Relaxed surfaces of VTaO4 (P2/c)

Miller indices refer to the conventional cell with roughly a = 4.6 Å, b = 5.6 Å, c = 5.0 Å, beta = 90.6°. A slab's termination, or an adsorbate's site, needn't be the most stable one. Unless it was free, the lattice is the bulk crystal's, which may come from another functional.

A (11-1) slab with H added as an adsorbate (1 H, 48 O, 12 Ta and 12 V atoms, net moment 0.3 μB), relaxed in r2SCAN+rVV10 with the first 36 atoms held:
73
Lattice="7.5129 0 0 0.5853 12.0087 0 0 0 23.0959" pbc="T T F"
O 5.507 5.215 6.304
O 2.044 11.219 6.304
O 6.577 2.855 6.6
O 2.68 5.984 6.618
O 3.114 8.859 6.6
O 6.729 11.988 6.618
V 5.257 1.618 7.118
V 1.793 7.622 7.118
O 3.806 3.149 7.171
O 7.855 9.153 7.17
O 3.527 0.515 7.316
Ta 7.048 4.536 7.349
O 7.575 6.519 7.316
Ta 3.584 10.541 7.348
Ta 4.019 5.063 7.459
Ta 0.555 11.068 7.459
V 2.283 1.99 7.744
V 6.332 7.995 7.744
O 1.242 3.74 7.947
O 5.291 9.744 7.947
O 0.724 0.906 8.278
O 4.773 6.91 8.278
O 5.917 4.462 8.787
O 2.453 10.467 8.787
O 5.592 1.56 9.088
O 2.129 7.564 9.088
O 3.273 5.131 9.332
O 7.323 11.135 9.332
O 2.853 2.249 9.592
O 6.902 8.254 9.592
V 1.797 3.971 9.868
V 5.846 9.975 9.868
Ta 7.377 0.994 10.065
Ta 3.913 6.999 10.065
O 0.485 5.529 10.226
O 4.534 11.533 10.226
O 0.19 2.85 10.383
O 4.232 8.869 10.387
Ta 4.248 1.397 10.534
Ta 0.806 7.392 10.54
V 6.386 4.414 10.724
V 2.925 10.434 10.744
O 1.28 0.131 10.985
O 5.319 6.125 10.992
O 4.925 3.242 11.265
O 1.459 9.266 11.293
O 6.066 0.797 11.535
O 2.585 6.825 11.508
O 2.267 3.929 11.807
O 6.315 9.906 11.817
O 3.446 1.483 12.325
O 7.459 7.486 12.323
O 6.938 4.597 12.641
O 3.54 10.663 12.697
V 5.912 6.319 12.848
V 1.827 0.369 12.862
Ta 4.172 3.307 13.142
Ta 0.681 9.305 13.146
O 4.611 7.866 13.23
Ta 5.14 9.704 13.204
Ta 1.143 3.848 13.253
V 6.502 0.796 13.384
O 0.545 1.908 13.358
O 0.883 11.197 13.425
O 4.335 5.236 13.453
V 2.883 6.717 13.487
O 5.464 2.372 14.01
O 1.548 5.526 14.039
O 2.025 8.386 13.993
O 5.622 11.6 14.089
H 4.303 0.217 14.159
O 2.669 3.146 14.293
O 6.664 9.24 14.315

A (11-1) slab with H added as an adsorbate (1 H, 48 O, 12 Ta and 12 V atoms, net moment 0.2 μB), relaxed in r2SCAN+rVV10 with the first 36 atoms held:
73
Lattice="7.5129 0 0 0.5853 12.0087 0 0 0 23.0959" pbc="T T F"
O 5.507 5.215 6.304
O 2.044 11.219 6.304
O 6.577 2.855 6.6
O 2.68 5.984 6.618
O 3.114 8.859 6.6
O 6.729 11.988 6.618
V 5.257 1.618 7.118
V 1.793 7.622 7.118
O 3.806 3.149 7.171
O 7.855 9.153 7.17
O 3.527 0.515 7.316
Ta 7.048 4.536 7.349
O 7.575 6.519 7.316
Ta 3.584 10.541 7.348
Ta 4.019 5.063 7.459
Ta 0.555 11.068 7.459
V 2.283 1.99 7.744
V 6.332 7.995 7.744
O 1.242 3.74 7.947
O 5.291 9.744 7.947
O 0.724 0.906 8.278
O 4.773 6.91 8.278
O 5.917 4.462 8.787
O 2.453 10.467 8.787
O 5.592 1.56 9.088
O 2.129 7.564 9.088
O 3.273 5.131 9.332
O 7.323 11.135 9.332
O 2.853 2.249 9.592
O 6.902 8.254 9.592
V 1.797 3.971 9.868
V 5.846 9.975 9.868
Ta 7.377 0.994 10.065
Ta 3.913 6.999 10.065
O 0.485 5.529 10.226
O 4.534 11.533 10.226
O 0.183 2.86 10.375
O 4.237 8.87 10.374
Ta 4.265 1.404 10.543
Ta 0.801 7.372 10.525
V 6.375 4.417 10.733
V 2.944 10.461 10.691
O 1.272 0.135 10.997
O 5.32 6.145 11.003
O 1.466 9.281 11.225
O 4.908 3.262 11.269
O 6.055 0.811 11.52
O 2.584 6.843 11.511
O 2.252 3.914 11.811
O 6.317 9.924 11.837
O 3.426 1.497 12.313
O 7.472 7.547 12.324
O 6.929 4.629 12.644
O 3.475 10.649 12.63
V 1.821 0.412 12.88
V 5.903 6.381 12.872
Ta 0.781 9.33 13.03
Ta 4.137 3.322 13.141
Ta 1.108 3.833 13.247
Ta 5.099 9.858 13.206
O 4.671 7.929 13.335
O 0.503 1.902 13.354
O 0.858 11.193 13.448
V 6.357 0.768 13.475
O 4.335 5.246 13.453
V 2.92 6.727 13.49
O 2.079 8.442 13.945
O 5.438 2.379 14.011
O 1.566 5.541 13.997
O 5.684 11.428 14.106
O 2.647 3.165 14.297
O 6.761 9.103 14.417
H 6.907 9.751 15.119

A (11-1) slab (48 O, 12 Ta and 12 V atoms), relaxed in r2SCAN+rVV10 with the first 36 atoms held:
72
Lattice="7.5129 0 0 0.5853 12.0087 0 0 0 23.0959" pbc="T T F"
O 5.507 5.215 6.304
O 2.044 11.219 6.304
O 6.577 2.855 6.6
O 2.68 5.984 6.618
O 3.114 8.859 6.6
O 6.729 11.988 6.618
V 5.257 1.618 7.118
V 1.793 7.622 7.118
O 3.806 3.149 7.171
O 7.855 9.153 7.17
O 3.527 0.515 7.316
Ta 7.048 4.536 7.349
O 7.575 6.519 7.316
Ta 3.584 10.541 7.348
Ta 4.019 5.063 7.459
Ta 0.555 11.068 7.459
V 2.283 1.99 7.744
V 6.332 7.995 7.744
O 1.242 3.74 7.947
O 5.291 9.744 7.947
O 0.724 0.906 8.278
O 4.773 6.91 8.278
O 5.917 4.462 8.787
O 2.453 10.467 8.787
O 5.592 1.56 9.088
O 2.129 7.564 9.088
O 3.273 5.131 9.332
O 7.323 11.135 9.332
O 2.853 2.249 9.592
O 6.902 8.254 9.592
V 1.797 3.971 9.868
V 5.846 9.975 9.868
Ta 7.377 0.994 10.065
Ta 3.913 6.999 10.065
O 0.485 5.529 10.226
O 4.534 11.533 10.226
O 0.185 2.86 10.37
O 4.234 8.865 10.37
Ta 4.269 1.39 10.532
Ta 0.806 7.394 10.531
V 6.386 4.418 10.728
V 2.921 10.423 10.728
O 1.28 0.135 11.004
O 5.329 6.14 11.005
O 4.909 3.258 11.263
O 1.445 9.263 11.263
O 6.054 0.825 11.507
O 2.59 6.829 11.508
O 2.267 3.927 11.809
O 6.316 9.931 11.809
O 3.409 1.479 12.318
O 7.458 7.484 12.318
O 6.94 4.649 12.649
O 3.476 10.653 12.649
V 1.851 0.395 12.852
V 5.901 6.398 12.852
Ta 4.163 3.326 13.136
Ta 0.699 9.331 13.136
Ta 1.135 3.853 13.247
Ta 5.183 9.856 13.246
O 0.607 1.87 13.279
O 4.656 7.874 13.28
O 4.377 5.24 13.425
O 0.912 11.245 13.425
V 6.388 0.766 13.478
V 2.926 6.772 13.478
O 5.502 2.406 13.977
O 1.605 5.535 13.995
O 2.038 8.41 13.977
O 5.652 11.539 13.994
O 2.675 3.175 14.292
O 6.724 9.18 14.292

A (11-1) slab (48 O, 12 Ta and 12 V atoms), relaxed in HSE06+D4 with the first 36 atoms held:
72
Lattice="7.5129 0 0 0.5853 12.0087 0 0 0 23.0959" pbc="T T F"
O 5.507 5.215 6.304
O 2.044 11.219 6.304
O 6.577 2.855 6.6
O 2.68 5.984 6.618
O 3.114 8.859 6.6
O 6.729 11.988 6.618
V 5.257 1.618 7.118
V 1.793 7.622 7.118
O 3.806 3.149 7.171
O 7.855 9.153 7.17
O 3.527 0.515 7.316
Ta 7.048 4.536 7.349
O 7.575 6.519 7.316
Ta 3.584 10.541 7.348
Ta 4.019 5.063 7.459
Ta 0.555 11.068 7.459
V 2.283 1.99 7.744
V 6.332 7.995 7.744
O 1.242 3.74 7.947
O 5.291 9.744 7.947
O 0.724 0.906 8.278
O 4.773 6.91 8.278
O 5.917 4.462 8.787
O 2.453 10.467 8.787
O 5.592 1.56 9.088
O 2.129 7.564 9.088
O 3.273 5.131 9.332
O 7.323 11.135 9.332
O 2.853 2.249 9.592
O 6.902 8.254 9.592
V 1.797 3.971 9.868
V 5.846 9.975 9.868
Ta 7.377 0.994 10.065
Ta 3.913 6.999 10.065
O 0.485 5.529 10.226
O 4.534 11.533 10.226
O 0.182 2.855 10.362
O 4.231 8.86 10.362
Ta 4.269 1.386 10.525
Ta 0.805 7.391 10.524
V 6.379 4.408 10.717
V 2.915 10.412 10.717
O 1.276 0.131 11.001
O 5.326 6.135 11.001
O 4.904 3.243 11.26
O 1.44 9.248 11.26
O 6.055 0.826 11.494
O 2.591 6.83 11.494
O 2.253 3.917 11.813
O 6.302 9.922 11.813
O 3.407 1.469 12.299
O 7.456 7.474 12.299
O 6.946 4.642 12.629
O 3.482 10.647 12.629
V 1.849 0.382 12.845
V 5.899 6.386 12.845
Ta 4.156 3.313 13.126
Ta 0.692 9.317 13.126
O 0.6 1.853 13.288
Ta 1.133 3.855 13.252
O 4.649 7.858 13.288
Ta 5.183 9.859 13.252
O 4.385 5.224 13.409
O 0.921 11.228 13.409
V 6.395 0.765 13.465
V 2.932 6.769 13.465
O 5.486 2.395 13.961
O 1.615 5.514 13.998
O 2.022 8.399 13.961
O 5.664 11.518 13.998
O 2.673 3.15 14.275
O 6.723 9.154 14.275

A (11-1) slab with H added as an adsorbate (1 H, 48 O, 12 Ta and 12 V atoms, net moment 1 μB), relaxed in HSE06+D4 with the first 36 atoms held:
73
Lattice="7.5129 0 0 0.5853 12.0087 0 0 0 23.0959" pbc="T T F"
O 5.507 5.215 6.304
O 2.044 11.219 6.304
O 6.577 2.855 6.6
O 2.68 5.984 6.618
O 3.114 8.859 6.6
O 6.729 11.988 6.618
V 5.257 1.618 7.118
V 1.793 7.622 7.118
O 3.806 3.149 7.171
O 7.855 9.153 7.17
O 3.527 0.515 7.316
Ta 7.048 4.536 7.349
O 7.575 6.519 7.316
Ta 3.584 10.541 7.348
Ta 4.019 5.063 7.459
Ta 0.555 11.068 7.459
V 2.283 1.99 7.744
V 6.332 7.995 7.744
O 1.242 3.74 7.947
O 5.291 9.744 7.947
O 0.724 0.906 8.278
O 4.773 6.91 8.278
O 5.917 4.462 8.787
O 2.453 10.467 8.787
O 5.592 1.56 9.088
O 2.129 7.564 9.088
O 3.273 5.131 9.332
O 7.323 11.135 9.332
O 2.853 2.249 9.592
O 6.902 8.254 9.592
V 1.797 3.971 9.868
V 5.846 9.975 9.868
Ta 7.377 0.994 10.065
Ta 3.913 6.999 10.065
O 0.485 5.529 10.226
O 4.534 11.533 10.226
O 0.188 2.852 10.378
O 4.228 8.862 10.378
Ta 4.25 1.391 10.531
Ta 0.807 7.39 10.529
V 6.382 4.403 10.707
V 2.909 10.435 10.736
O 1.263 0.113 10.963
O 5.32 6.124 10.994
O 4.934 3.243 11.256
O 1.438 9.246 11.294
O 6.066 0.805 11.524
O 2.583 6.827 11.491
O 2.256 3.924 11.804
O 6.302 9.88 11.815
O 3.472 1.504 12.299
O 7.434 7.457 12.305
O 6.934 4.631 12.625
O 3.537 10.603 12.67
V 5.907 6.313 12.831
V 1.816 0.369 12.887
Ta 4.172 3.287 13.124
Ta 0.665 9.306 13.142
Ta 1.138 3.837 13.245
O 4.62 7.826 13.22
Ta 5.127 9.685 13.192
V 6.499 0.785 13.384
O 0.507 1.956 13.374
O 4.362 5.234 13.42
O 0.826 11.18 13.444
V 2.866 6.707 13.479
O 5.444 2.351 14.003
O 1.552 5.512 14.037
O 2.003 8.372 13.973
H 4.276 0.174 14.1
O 5.596 11.562 14.062
O 2.674 3.153 14.268
O 6.65 9.198 14.296
